Relaxed surfaces of Hf2TiO6 (P42/mnm)

Miller indices refer to the conventional cell with roughly a = 4.8 Å, c = 9.4 Å. A slab's termination, or an adsorbate's site, needn't be the most stable one. Unless it was free, the lattice is the bulk crystal's, which may come from another functional.

A (110) slab (16 Hf, 48 O and 8 Ti atoms), relaxed in r2SCAN:
72
Lattice="6.7261 0 0 0 9.3998 0 0 0 27.8382" pbc="T T F"
O 0 0 7.448
O 0 3.235 7.463
O 0 6.164 7.463
Ti 0 4.7 8.508
Hf 0 1.587 8.58
Hf 0 7.813 8.58
O 2.069 4.7 8.7
O 4.657 4.7 8.7
O 2.118 1.474 8.756
O 4.608 1.474 8.756
O 2.118 7.926 8.756
O 4.608 7.926 8.756
Ti 3.363 0 9.115
Hf 3.363 3.124 9.055
Hf 3.363 6.276 9.055
O 0 3.171 10.051
O 0 6.229 10.051
O 0 0 10.186
O 3.363 0 10.914
O 3.363 3.172 10.984
O 3.363 6.228 10.984
Ti 0 0 11.998
Hf 0 3.125 12.016
Hf 0 6.275 12.016
O 1.297 1.5 12.202
O 5.43 1.5 12.202
O 1.39 4.7 12.189
O 5.336 4.7 12.189
O 1.297 7.9 12.202
O 5.43 7.9 12.202
Hf 3.363 1.579 12.412
Ti 3.363 4.7 12.407
Hf 3.363 7.821 12.412
O 3.363 0 13.646
O 3.363 3.235 13.591
O 3.363 6.165 13.591
O 0 0 14.192
O 0 3.235 14.247
O 0 6.165 14.247
Hf 0 1.579 15.426
Ti 0 4.7 15.431
Hf 0 7.821 15.426
O 2.067 1.5 15.637
O 4.66 1.5 15.637
O 1.973 4.7 15.65
O 4.753 4.7 15.65
O 2.067 7.9 15.637
O 4.66 7.9 15.637
Ti 3.363 0 15.84
Hf 3.363 3.125 15.822
Hf 3.363 6.275 15.822
O 0 0 16.924
O 0 3.172 16.854
O 0 6.228 16.854
O 3.363 0 17.653
O 3.363 3.171 17.787
O 3.363 6.229 17.787
Ti 0 0 18.723
Hf 0 3.124 18.783
Hf 0 6.276 18.783
O 1.245 1.474 19.082
O 5.481 1.474 19.082
O 1.294 4.7 19.138
O 5.432 4.7 19.138
O 1.245 7.926 19.082
O 5.481 7.926 19.082
Hf 3.363 1.587 19.258
Ti 3.363 4.7 19.33
Hf 3.363 7.813 19.258
O 3.363 0 20.391
O 3.363 3.235 20.376
O 3.363 6.164 20.376

A (103) slab (16 Hf, 48 O and 8 Ti atoms), relaxed in r2SCAN:
72
Lattice="4.7561 0 0 0 17.0862 0 0 0 24.5885" pbc="T T F"
O 3.747 0.135 7.548
O 3.387 8.678 7.548
O 3.255 3.024 7.688
O 3.595 5.744 7.672
O 3.879 11.567 7.688
O 3.539 14.287 7.672
Hf 4.521 7.314 8.437
Hf 2.613 15.857 8.437
Hf 4.546 1.68 8.451
Ti 2.563 4.473 8.476
Hf 2.588 10.223 8.451
Ti 4.571 13.016 8.476
O 0.909 3.409 9.093
O 1.397 6.188 9.104
O 1.47 11.952 9.093
O 0.981 14.731 9.104
O 1.461 0.532 9.226
O 0.917 9.075 9.226
O 3.255 4.628 10.205
O 3.879 13.171 10.205
O 3.775 1.786 10.251
O 3.814 7.551 10.257
O 3.359 10.33 10.251
O 3.32 16.094 10.257
Ti 2.24 0.622 10.945
Hf 2.242 6.336 10.94
Ti 0.138 9.165 10.945
Hf 0.136 14.879 10.94
Hf 0.091 3.496 10.968
Hf 2.287 12.039 10.968
O 1.486 2.197 11.732
O 0.892 10.74 11.732
O 1.418 8.007 11.793
O 0.96 16.551 11.793
O 0.889 5.129 11.87
O 1.489 13.672 11.87
O 3.267 0.642 12.719
O 3.867 9.185 12.719
O 3.338 6.307 12.795
O 3.796 14.85 12.795
O 3.864 3.574 12.856
O 3.27 12.117 12.856
Hf 2.469 2.275 13.621
Ti 4.619 5.149 13.644
Hf 2.515 7.979 13.649
Hf 4.665 10.818 13.621
Ti 2.516 13.693 13.644
Hf 4.62 16.522 13.649
O 1.397 3.985 14.338
O 0.942 6.763 14.332
O 0.981 12.528 14.338
O 1.436 15.307 14.332
O 0.877 1.143 14.383
O 1.501 9.686 14.383
O 3.839 5.239 15.363
O 3.295 13.782 15.363
O 3.287 2.362 15.496
O 3.359 8.127 15.485
O 3.848 10.905 15.496
O 3.775 16.67 15.485
Ti 0.185 1.298 16.112
Hf 2.168 4.091 16.138
Ti 2.193 9.841 16.112
Hf 0.21 12.634 16.138
Hf 0.235 7 16.151
Hf 2.143 15.543 16.151
O 1.217 0.027 16.916
O 0.877 2.747 16.9
O 1.161 8.57 16.916
O 1.501 11.29 16.9
O 1.369 5.636 17.041
O 1.009 14.179 17.041

A (100) slab (12 Hf, 36 O and 6 Ti atoms), relaxed in r2SCAN:
54
Lattice="4.7561 0 0 0 9.3998 0 0 0 28.834" pbc="T T F"
O 1.859 0 7.41
O 1.594 3.244 7.554
O 1.594 6.156 7.554
Hf 2.26 1.603 8.492
Ti 2.143 4.7 8.484
Hf 2.26 7.797 8.492
O 3.42 3.176 9.27
O 3.42 6.224 9.27
O 3.467 0 9.418
O 0.939 1.503 9.944
O 0.984 4.7 9.934
O 0.939 7.897 9.944
Ti 4.665 0 10.841
Hf 4.67 3.126 10.838
Hf 4.67 6.274 10.838
O 3.821 1.485 11.751
O 3.736 4.7 11.784
O 3.821 7.915 11.751
O 1.396 0 12.267
O 1.439 3.206 12.317
O 1.439 6.194 12.317
Hf 2.316 1.571 13.233
Ti 2.301 4.7 13.228
Hf 2.316 7.829 13.233
O 3.271 3.206 14.119
O 3.271 6.193 14.119
O 3.333 0 14.201
O 0.955 4.7 14.633
O 0.893 1.493 14.715
O 0.893 7.906 14.715
Ti 4.679 0 15.606
Hf 4.694 3.129 15.601
Hf 4.694 6.271 15.601
O 3.817 1.494 16.517
O 3.817 7.905 16.517
O 3.774 4.7 16.567
O 1.358 0 17.05
O 1.443 3.215 17.083
O 1.443 6.185 17.083
Hf 2.292 1.574 17.996
Ti 2.287 4.7 17.993
Hf 2.292 7.826 17.996
O 3.362 0 18.9
O 3.317 3.197 18.89
O 3.317 6.203 18.89
O 1.089 4.7 19.416
O 1.042 1.524 19.564
O 1.042 7.875 19.564
Hf 4.638 3.097 20.343
Hf 4.638 6.303 20.343
Ti 4.521 0 20.35
O 3.972 1.456 21.28
O 3.972 7.944 21.28
O 4.237 4.7 21.424

A (101) slab (12 Hf, 36 O and 6 Ti atoms), relaxed in r2SCAN:
54
Lattice="4.7561 0 0 0 10.5346 0 0 0 27.7313" pbc="T T F"
O 1.965 4.723 7.268
O 3.579 1.699 7.494
Ti 2.522 3.121 7.928
O 1.654 7.697 8.639
Hf 4.644 0.718 8.927
O 1.092 2.514 8.881
Hf 2.285 5.888 8.904
O 3.875 9.5 8.962
O 3.452 4.116 9.164
Hf 2.469 8.73 10.099
O 1.512 0.082 10.185
O 0.98 5.289 10.24
O 3.794 1.63 10.439
O 3.479 6.853 10.39
Hf 0.068 3.446 10.529
O 0.977 7.99 11.587
Ti 2.386 0.861 11.748
O 1.536 2.696 11.678
Ti 0.04 6.353 11.713
O 3.331 9.762 11.857
O 3.931 4.529 11.965
O 1.03 0.315 12.961
O 1.489 5.601 13.003
O 3.394 1.887 13.176
Hf 2.44 3.752 13.184
O 3.892 7.168 13.211
Hf 0.019 9.037 13.151
Hf 0.062 1.314 14.547
O 1.514 8.432 14.52
O 1.016 3.178 14.555
Hf 2.397 6.563 14.58
O 3.867 10 14.728
O 3.408 4.75 14.77
O 1.553 0.537 15.766
O 0.953 5.838 15.874
Ti 0.008 4.205 15.983
Ti 2.418 9.248 16.018
O 3.914 2.369 16.054
O 3.355 7.611 16.144
Hf 2.446 1.62 17.202
O 1.416 3.435 17.292
O 1.101 8.747 17.341
O 3.89 4.984 17.546
O 3.358 10.311 17.491
Hf 0.091 6.87 17.632
O 1.074 0.95 18.567
Hf 2.266 4.348 18.805
O 1.497 6.1 18.769
Hf 4.663 9.712 18.827
O 3.47 2.552 18.851
O 4.032 7.903 19.092
Ti 0.144 1.945 19.803
O 1.201 3.367 20.238
O 4.343 0.343 20.464

A (102) slab (16 Hf, 48 O and 8 Ti atoms), relaxed in r2SCAN with the first 29 atoms held:
72
Lattice="4.7561 0 0 0 13.373 0 0 0 28.766" pbc="T T F"
Hf 2.378 0.428 11.82
O 3.784 9.219 11.95
O 1.406 2.224 12.255
Hf 0 11.015 12.384
O 3.287 6.523 12.515
Ti 2.378 8.219 12.938
O 0.909 12.811 12.908
O 3.847 3.627 12.967
O 1.469 9.915 13.361
Hf 0 5.423 13.492
O 3.35 0.841 13.621
O 0.972 7.219 13.926
Hf 2.378 2.637 14.055
O 3.847 11.518 14.186
O 1.469 4.433 14.58
O 3.287 8.622 14.639
Ti 0 13.214 14.609
O 0.909 1.537 15.033
Hf 2.378 10.418 15.163
O 3.784 5.836 15.293
O 1.406 12.214 15.598
Hf 0 7.632 15.727
O 3.287 3.14 15.858
O 3.847 0.244 16.31
Ti 2.378 4.836 16.281
O 0.909 9.428 16.251
O 1.469 6.532 16.704
Hf 0 2.04 16.835
O 3.35 10.831 16.964
O 3.663 5.204 7.49
O 3.527 2.166 7.95
O 0.524 8.157 8.153
Ti 4.733 6.442 8.305
Hf 2.65 3.794 8.554
O 3.653 12.65 8.671
O 1.417 5.537 8.971
Hf 4.607 0.95 9.119
O 3.167 9.972 9.252
O 0.985 2.835 9.555
Ti 2.558 11.588 9.683
O 3.857 6.998 9.823
O 1.46 0.005 10.004
Hf 4.737 8.942 9.959
O 3.443 4.268 10.273
O 0.887 10.701 10.514
O 3.844 1.536 10.838
Hf 2.323 6.082 10.787
Ti 0.132 3.226 11.232
O 1.448 7.851 11.203
O 3.269 12.017 11.358
O 0.948 4.891 11.722
O 0.952 3.826 17.254
Hf 2.472 12.61 17.435
O 3.802 8.14 17.545
O 1.483 1.033 17.872
Ti 4.659 9.75 17.893
O 3.233 5.149 18.056
O 1.039 11.504 18.444
O 3.844 2.398 18.673
Hf 2.315 6.9 18.719
O 1.31 8.811 18.83
Hf 0.142 4.212 19.016
O 3.392 13.106 19.203
Ti 2.225 1.52 19.516
O 0.785 5.969 19.501
O 3.8 10.354 19.581
O 1.511 3.091 20.002
Hf 0.233 12.149 20.107
Hf 2.269 9.476 20.396
O 2.914 7.644 20.485
O 1.242 0.403 20.592
O 1.121 10.808 21.313

A (203) slab (24 Hf, 72 O and 12 Ti atoms), relaxed in r2SCAN:
108
Lattice="4.7561 0 0 0 23.6011 0 0 0 25.9534" pbc="T T F"
O 3.619 3.181 7.416
O 3.442 11.25 7.486
O 3.712 18.962 7.529
O 1.815 14.24 7.728
O 1.767 6.373 7.774
O 1.683 22.22 7.896
Hf 2.452 20.396 8.117
Hf 2.476 4.611 8.177
Ti 2.397 12.581 8.161
O 3.804 8.305 8.421
O 3.658 0.345 8.546
O 3.817 16.295 8.51
Hf 4.523 2.085 8.813
Hf 4.504 10.07 8.753
Ti 4.529 17.891 8.82
O 0.956 11.813 8.963
O 0.959 3.853 9.124
O 1.014 19.565 9.06
Hf 2.367 7.39 9.38
Hf 2.342 15.259 9.385
Ti 2.334 23.072 9.381
O 3.43 5.54 9.6
O 3.284 13.37 9.562
O 3.33 21.296 9.573
O 1.388 1.186 9.766
O 1.398 9.195 9.836
O 1.365 17.041 9.766
O 3.72 18.582 10.328
O 3.671 2.929 10.368
O 3.684 10.716 10.4
Ti 0.065 4.673 10.741
Hf 0.023 12.532 10.739
O 0.915 6.344 10.76
O 0.888 14.388 10.795
Hf 0.041 20.395 10.758
O 0.931 22.195 10.783
O 3.273 0.128 11.294
O 3.246 8.072 11.299
O 3.337 15.842 11.294
Hf 2.285 1.847 11.528
Ti 2.272 9.716 11.529
Hf 2.298 17.616 11.545
O 1.436 11.506 11.749
O 1.354 3.753 11.81
O 1.429 19.467 11.912
O 3.85 5.25 12.289
Hf 4.71 7.151 12.429
O 3.85 13.264 12.368
Ti 4.7 15.033 12.391
O 3.787 21.028 12.401
Hf 4.709 22.895 12.46
O 0.944 8.955 12.684
O 0.889 16.733 12.704
O 0.888 1.124 12.819
O 3.266 10.407 13.134
O 3.267 18.399 13.25
O 3.322 2.576 13.269
Hf 2.332 4.379 13.524
Hf 2.331 12.237 13.494
O 1.409 14.104 13.552
Ti 2.322 20.098 13.563
O 1.472 21.867 13.586
O 1.472 6.28 13.664
O 3.807 15.664 14.042
O 3.732 7.778 14.143
O 3.814 0.024 14.204
Ti 4.65 1.814 14.424
Hf 4.663 9.683 14.426
Hf 4.676 17.515 14.408
O 0.868 3.458 14.654
O 0.895 11.403 14.659
O 0.959 19.29 14.659
O 3.293 5.187 15.193
Ti 2.443 6.858 15.212
O 3.309 12.937 15.171
Hf 2.419 14.736 15.195
O 3.266 20.744 15.158
Hf 2.401 22.599 15.215
O 1.306 0.815 15.554
O 1.293 8.602 15.585
O 1.342 16.55 15.625
O 3.776 2.335 16.118
O 3.766 10.344 16.187
O 3.743 18.09 16.188
O 1.052 5.99 16.354
O 0.951 13.836 16.381
O 0.906 21.761 16.391
Hf 4.745 4.14 16.573
Ti 4.712 12.06 16.572
Hf 4.72 19.873 16.568
O 3.337 7.678 16.83
O 3.392 15.567 16.893
O 3.334 23.319 16.991
Hf 2.145 9.446 17.141
Ti 2.151 17.241 17.134
Hf 2.126 1.461 17.2
O 1.28 11.185 17.407
O 1.439 18.837 17.444
O 1.426 3.225 17.533
Hf 0.098 6.92 17.776
Hf 0.074 14.736 17.837
Ti 0.019 22.55 17.793
O 4.061 12.912 18.058
O 4.145 5.157 18.179
O 4.193 20.892 18.226
O 1.334 16.169 18.425
O 1.064 0.28 18.467
O 1.241 8.35 18.537
